Crystal record: Nb4Zn (Fmmm)

Nb4Zn was derived from Nb4Au (Fmmm; itself a constructed crystal) by replacing Au by Zn.

Method
Structure relaxed by r2SCAN in the program VASP. Also run on that structure: BEEF-vdW (VASP). Relaxed separately: PBEsol (VASP) and the machine-learned potential MACE-MPA-0.

Computing times, on virtual CPUs of a shared AMD EPYC server
Method | k-points | One run
r2SCAN (VASP) | 14×14×14 | not given
PBEsol (VASP) | 14×14×14 | not given
BEEF-vdW (VASP) | 14×14×14 | not given
MACE-MPA-0 | n/a | under 1 s on 1 CPU
PBEsol+DMFT (w2dynamics) | 14×14×14 | 23 min on 8 CPUs
One run is the wall time to compute the 5-atom cell from scratch, at fixed geometry with those k-points, plus any analysis of its bands, orbitals and charges, which differs between methods. DMFT's k-points and times are for primitive cells, which can have fewer atoms, and one run covers its bands and all the iterations of its loop.

BEEF-vdW is a GGA with nonlocal correlation for dispersion forces, fitted with surface chemistry in mind. The density of states is a broadened average over interpolated bands, and can be 20% or more from the value at the Fermi level itself. The k-mesh alone can make changes of about 3% in the density of states, so its trend here is hardly resolved.

Structure
The crystal is orthorhombic (Fmmm). Its primitive cell in fractional coordinates:
a, b, c = 2.769, 2.769, 11.761 Å; α, β, γ = 95.09°, 84.91°, 75.71°
Nb 0.8016 0.1984 0.3968
Nb 0.1984 0.8016 0.6032
Nb 0.5955 0.4045 0.809
Nb 0.4045 0.5955 0.191
Zn 0 0 0

Properties
Method | Formation energy (eV/atom) | Volume per atom (Å³) | Bulk modulus (GPa) | Density of states at E_F (states/eV per atom)
r2SCAN | −0.029 | 17.29 | n/a | 0.87
PBEsol | −0.017 | 16.85 | n/a | 0.92
MACE-MPA-0 | −0.033 | 17.47 | 165 | n/a
BEEF-vdW | n/a | n/a | n/a | 0.94

It has no band gap in r2SCAN, and the states at the Fermi level are mainly Nb d. Dynamical mean-field theory (PBEsol+DMFT in w2dynamics; U = 3 eV and J = 0.48 eV on Nb d) describes the paramagnet at 600 K. Such results depend on U and J. The paramagnet is a Fermi liquid. It has a mass enhancement of 1.1 and no large unscreened d moment.

Stability
At 0 K, MACE-MPA-0 finds no imaginary vibration in a supercell of 80 atoms.